Relaxed surfaces of Hf4Zr2C5 (C2/m)

Miller indices refer to the conventional cell with roughly a = 5.7 Å, b = 9.9 Å, c = 5.7 Å, beta = 109.5°. A slab's termination, or an adsorbate's site, needn't be the most stable one. Unless it was free, the lattice is the bulk crystal's, which may come from another functional.

A (10-1) slab (20 C, 16 Hf and 8 Zr atoms), relaxed in r2SCAN:
44
Lattice="6.6154 0 0 0 9.9085 0 0 0 22.1565" pbc="T T F"
Zr 3.297 0 7.548
C 1.673 1.686 7.573
C 4.954 1.69 7.594
C 4.981 4.954 7.6
C 1.673 8.223 7.573
C 4.954 8.219 7.594
Zr 0 0 7.701
Hf 3.365 3.207 7.704
Hf 6.55 3.222 7.669
Hf 3.365 6.702 7.704
Hf 6.55 6.686 7.669
Zr 4.966 4.954 9.841
C -0.001 0 9.908
Hf 1.599 1.702 9.912
C 3.308 3.254 9.893
C 6.612 3.264 9.903
C 6.612 6.645 9.903
C 3.308 6.654 9.893
Hf 1.599 8.206 9.912
Hf 5.014 1.701 9.969
Zr 1.652 4.954 9.973
Hf 5.014 8.208 9.969
Zr 0.001 0 12.183
Hf 0.054 3.252 12.245
Hf 3.254 3.253 12.188
C 1.654 4.954 12.249
Hf 0.054 6.656 12.245
Hf 3.254 6.655 12.188
Zr 3.302 0 12.316
C 1.656 1.691 12.254
C 4.961 1.7 12.264
C 1.656 8.218 12.254
C 4.961 8.209 12.264
Hf 1.718 1.732 14.488
Hf 4.904 1.747 14.453
Zr 1.653 4.954 14.455
Hf 1.718 8.176 14.488
Hf 4.904 8.161 14.453
C 3.288 0 14.556
C 3.314 3.264 14.562
C 6.596 3.268 14.583
Zr 4.971 4.954 14.609
C 3.314 6.644 14.562
C 6.596 6.64 14.583

A (10-1) slab with CO added as an adsorbate (21 C, 16 Hf, 1 O and 8 Zr atoms), relaxed in r2SCAN with the first 22 atoms held:
46
Lattice="6.6154 0 0 0 9.9085 0 0 0 22.1565" pbc="T T F"
Zr 3.297 0 6.298
C 1.673 1.686 6.323
C 4.954 1.69 6.344
C 1.673 8.223 6.323
C 4.954 8.219 6.344
Hf 6.55 3.222 6.419
C 4.981 4.954 6.35
Hf 6.55 6.686 6.419
Zr 0 0 6.451
Hf 3.365 3.207 6.454
Hf 3.365 6.702 6.454
C 3.308 3.254 8.643
Zr 4.966 4.954 8.591
C 3.308 6.654 8.643
C -0.001 0 8.658
Hf 1.599 1.702 8.662
Hf 5.014 1.701 8.719
C 6.612 3.264 8.653
Zr 1.652 4.954 8.723
C 6.612 6.645 8.653
Hf 1.599 8.206 8.662
Hf 5.014 8.208 8.719
Zr 0.019 0 10.979
C 1.652 1.703 10.99
C 4.961 1.692 11.003
Hf 3.248 3.244 10.959
Hf 0.053 3.261 10.993
C 1.655 4.954 11.004
Hf 0.053 6.647 10.993
Hf 3.248 6.664 10.959
C 1.652 8.205 10.99
C 4.961 8.216 11.003
Zr 3.29 0 11.056
C 3.372 0 13.203
Hf 4.926 1.695 13.194
Zr 1.651 4.954 13.225
Hf 4.925 8.213 13.194
Hf 1.648 1.655 13.291
C 3.305 3.293 13.323
C 6.596 3.289 13.294
C 3.304 6.615 13.323
C 6.596 6.62 13.294
Hf 1.648 8.253 13.291
C 6.566 0 13.409
Zr 4.942 4.954 13.394
O 0.897 -0.001 14.493
